Relaxed structures: Fm-3m Cu(110) on P-6m2 InSe(0001)

8 cells of Cu(110) on 5 of InSe(0001), with [001] along [1-100]; the film is strained by −0.3% and −2.3% in the plane and +1.6% along its normal. The learned potential PET-MAD placed the film on the substrate, for up to three pairs of terminations. DFT then relaxed up to 6 Å on each side of the interface, with the rest of the substrate held and the rest of the film rigid, and the same atoms of each slab alone.

The interface (Cu80In40Se40), relaxed in r2SCAN+rVV10:
160
Lattice="0 6.9732 0 -10.0649 -3.4866 0 0 0 57.6" pbc="T T F"
Se -10.06 -3.48 6.646
Se -8.047 0.007 6.646
Se -4.021 0.007 6.646
Se -6.034 3.493 6.646
Se -2.008 3.493 6.646
In -10.06 -1.156 7.918
In -6.034 -1.156 7.918
In -8.047 2.331 7.918
In -4.021 2.331 7.918
In -2.008 5.817 7.918
In -6.039 -1.162 10.707
In -8.052 2.324 10.707
In -4.026 2.324 10.707
In 0 2.324 10.707
In -2.013 5.811 10.707
Se -8.052 0 11.975
Se -4.026 0 11.975
Se 0 0 11.975
Se -6.039 3.487 11.975
Se -2.013 3.487 11.975
Se -8.052 -2.324 15.097
Se -6.039 1.162 15.097
Se -2.013 1.162 15.097
Se -4.026 4.649 15.097
Se 0 4.649 15.097
In -8.052 0 16.365
In -4.026 0 16.365
In 0 0 16.365
In -6.039 3.487 16.365
In -2.013 3.487 16.365
In -8.052 0 19.152
In -4.026 0 19.152
In 0 0 19.152
In -6.039 3.487 19.152
In -2.013 3.487 19.152
Se -8.052 -2.324 20.42
Se -6.039 1.162 20.42
Se -2.013 1.162 20.42
Se -4.026 4.649 20.42
Se 0 4.649 20.42
Se -8.052 0 23.542
Se -4.026 0 23.542
Se 0 0 23.542
Se -6.039 3.487 23.542
Se -2.013 3.487 23.542
In -6.039 -1.162 24.81
In -8.052 2.324 24.81
In -4.026 2.324 24.81
In 0 2.324 24.81
In -2.013 5.811 24.81
In -6.039 -1.162 27.598
In -8.052 2.324 27.598
In -4.026 2.324 27.598
In 0 2.324 27.598
In -2.013 5.811 27.598
Se -8.052 0 28.865
Se -4.026 0 28.865
Se 0 0 28.865
Se -6.039 3.487 28.865
Se -2.013 3.487 28.865
Se -8.052 -2.324 31.987
Se -6.039 1.162 31.987
Se -2.013 1.162 31.987
Se -4.026 4.649 31.987
Se 0 4.649 31.987
In -4.028 0.003 33.232
In -10.059 3.485 33.245
In -6.044 3.487 33.242
In -2.009 3.489 33.232
In -8.052 -0.003 33.253
In -4.027 -0.054 36.029
In -6.082 3.436 36.048
In -1.972 3.431 36.029
In -8.042 -0.045 36.071
In -9.987 3.434 36.053
Se -1.984 1.102 37.325
Se -4.017 4.588 37.317
Se -6.009 1.131 37.41
Se 0 4.62 37.429
Se -8.03 -2.333 37.497
Cu -9.25 -2.324 39.693
Cu -6.75 -2.323 39.69
Cu -9.261 1.158 39.705
Cu -6.733 1.157 39.703
Cu -4.237 1.163 39.696
Cu -1.72 1.158 39.682
Cu -4.213 4.645 39.678
Cu -1.691 4.651 39.691
Cu -7.997 -0.569 40.914
Cu -5.481 -0.6 40.903
Cu -2.967 -0.586 40.895
Cu -7.999 2.888 40.907
Cu -5.482 2.92 40.902
Cu -2.965 2.905 40.895
Cu -0.453 2.886 40.903
Cu -0.449 6.406 40.907
Cu -9.251 -2.327 42.188
Cu -6.747 -2.329 42.186
Cu -9.265 1.159 42.191
Cu -6.734 1.16 42.19
Cu -4.227 1.16 42.179
Cu -1.715 1.159 42.184
Cu -4.221 4.645 42.184
Cu -1.705 4.646 42.179
Cu -8 -0.583 43.469
Cu -5.483 -0.586 43.464
Cu -2.968 -0.585 43.462
Cu -8 2.901 43.467
Cu -5.483 2.904 43.465
Cu -2.967 2.902 43.462
Cu -0.452 2.9 43.464
Cu -0.453 6.391 43.466
Cu -9.261 -2.328 44.73
Cu -6.739 -2.329 44.729
Cu -9.257 1.158 44.73
Cu -6.744 1.159 44.73
Cu -4.225 1.158 44.726
Cu -1.71 1.159 44.728
Cu -4.227 4.646 44.728
Cu -1.711 4.645 44.726
Cu -8.001 -0.585 46.014
Cu -5.484 -0.585 46.014
Cu -2.968 -0.585 46.014
Cu -8.001 2.902 46.014
Cu -5.484 2.902 46.014
Cu -2.968 2.902 46.014
Cu -0.452 2.902 46.014
Cu -0.452 6.389 46.014
Cu -9.258 -2.328 47.27
Cu -6.742 -2.328 47.27
Cu -9.258 1.159 47.27
Cu -6.742 1.159 47.27
Cu -4.226 1.159 47.27
Cu -1.71 1.159 47.27
Cu -4.226 4.645 47.27
Cu -1.71 4.645 47.27
Cu -7.997 -0.584 48.527
Cu -5.48 -0.584 48.527
Cu -2.964 -0.584 48.527
Cu -7.997 2.902 48.527
Cu -5.48 2.902 48.527
Cu -2.964 2.902 48.527
Cu -0.448 2.902 48.527
Cu -0.448 6.389 48.527
Cu -9.256 -2.33 49.828
Cu -6.739 -2.329 49.828
Cu -9.256 1.157 49.828
Cu -6.739 1.157 49.828
Cu -4.223 1.157 49.828
Cu -1.707 1.157 49.828
Cu -4.223 4.644 49.828
Cu -1.707 4.644 49.828
Cu -7.998 -0.586 50.998
Cu -5.482 -0.586 50.998
Cu -2.966 -0.586 50.998
Cu -7.998 2.9 50.998
Cu -5.482 2.9 50.998
Cu -2.966 2.9 50.998
Cu -0.449 2.9 50.998
Cu -0.449 6.387 50.998

The strained slab of Fm-3m Cu(110) alone (Cu80), relaxed in r2SCAN+rVV10:
80
Lattice="0 6.9732 0 -10.0649 -3.4866 0 0 0 25.6" pbc="T T F"
Cu -9.261 -2.332 7.137
Cu -6.745 -2.332 7.137
Cu -9.261 1.155 7.137
Cu -6.745 1.155 7.137
Cu -4.228 1.155 7.137
Cu -1.712 1.155 7.137
Cu -4.228 4.641 7.137
Cu -1.712 4.641 7.137
Cu -8.003 -0.588 8.304
Cu -5.487 -0.588 8.304
Cu -2.97 -0.588 8.304
Cu -8.003 2.898 8.304
Cu -5.487 2.898 8.304
Cu -2.97 2.898 8.304
Cu -0.454 2.898 8.304
Cu -0.454 6.385 8.304
Cu -9.261 -2.331 9.623
Cu -6.745 -2.331 9.623
Cu -9.261 1.155 9.623
Cu -6.745 1.155 9.623
Cu -4.229 1.155 9.623
Cu -1.712 1.155 9.623
Cu -4.229 4.642 9.623
Cu -1.712 4.642 9.623
Cu -8.003 -0.588 10.883
Cu -5.487 -0.588 10.883
Cu -2.971 -0.588 10.883
Cu -8.003 2.898 10.883
Cu -5.487 2.898 10.883
Cu -2.971 2.898 10.883
Cu -0.455 2.898 10.883
Cu -0.455 6.385 10.883
Cu -9.262 -2.331 12.158
Cu -6.746 -2.331 12.158
Cu -9.262 1.155 12.158
Cu -6.746 1.155 12.158
Cu -4.229 1.155 12.158
Cu -1.713 1.155 12.158
Cu -4.229 4.642 12.158
Cu -1.713 4.642 12.158
Cu -8.004 -0.588 13.432
Cu -5.488 -0.588 13.432
Cu -2.972 -0.588 13.432
Cu -8.004 2.898 13.432
Cu -5.488 2.898 13.432
Cu -2.972 2.898 13.432
Cu -0.456 2.898 13.432
Cu -0.456 6.385 13.432
Cu -9.262 -2.331 14.688
Cu -6.746 -2.331 14.688
Cu -9.262 1.155 14.688
Cu -6.746 1.155 14.688
Cu -4.23 1.155 14.688
Cu -1.713 1.155 14.688
Cu -4.23 4.642 14.688
Cu -1.713 4.642 14.688
Cu -8 -0.588 15.946
Cu -5.484 -0.588 15.946
Cu -2.968 -0.588 15.946
Cu -8 2.899 15.946
Cu -5.484 2.899 15.946
Cu -2.968 2.899 15.946
Cu -0.452 2.899 15.946
Cu -0.452 6.385 15.946
Cu -9.259 -2.333 17.247
Cu -6.743 -2.333 17.247
Cu -9.259 1.154 17.247
Cu -6.743 1.154 17.247
Cu -4.227 1.154 17.247
Cu -1.711 1.154 17.247
Cu -4.227 4.64 17.247
Cu -1.711 4.64 17.247
Cu -8.002 -0.59 18.417
Cu -5.486 -0.59 18.417
Cu -2.969 -0.59 18.417
Cu -8.002 2.897 18.417
Cu -5.486 2.897 18.417
Cu -2.969 2.897 18.417
Cu -0.453 2.897 18.417
Cu -0.453 6.383 18.417
